Relaxed point defects in KPd5As3 (Cmcm)

Each is one defect in a periodic cell, named by the atoms that it adds and removes. Nearby atoms may have rearranged, and its site needn't be the most stable one. Unless it was free, the lattice is the bulk crystal's, which may come from another functional.

One interstitial H atom (As12HK4Pd20), relaxed in r2SCAN with the lattice free:
37
Lattice="-1.9595 -6.6422 0 3.9149 0.0012 -13.0403 15.6597 0.0048 -26.0805" pbc="T T T"
Pd 17.62 -0.828 -34.487
Pd 15.665 -2.723 -33.475
As 15.664 -5.128 -33.141
Pd 15.663 -0.049 -32.597
As 13.752 -4.946 -29.35
K 15.698 -2.05 -29.35
H 13.695 -0.348 -29.35
Pd 11.742 -5.948 -27.995
Pd 13.68 -4.016 -26.95
As 13.702 -1.63 -26.564
Pd 11.748 -0.048 -26.094
As 11.746 -5.126 -25.563
Pd 11.746 -2.723 -25.205
Pd 13.709 -0.818 -24.192
K 9.79 -4.649 -22.827
As 11.751 -1.668 -22.828
Pd 9.794 -0.82 -21.466
Pd 7.831 -2.724 -20.454
As 7.831 -5.127 -20.096
Pd 7.833 -0.049 -19.565
As 9.787 -1.631 -19.095
Pd 9.765 -4.017 -18.709
Pd 7.827 -5.949 -17.664
As 5.822 -4.957 -16.309
K 7.802 -2.095 -16.309
Pd 3.918 -5.874 -14.933
Pd 5.9 -4.008 -13.91
As 5.878 -1.606 -13.571
Pd 3.919 -0.053 -13.061
As 3.92 -5.131 -12.518
Pd 3.92 -2.727 -12.184
Pd 5.875 -0.831 -11.172
K 1.96 -4.652 -9.792
As 3.921 -1.67 -9.791
As 1.963 -1.607 -6.007
Pd 1.985 -4.009 -5.668
Pd 0.003 -5.875 -4.645
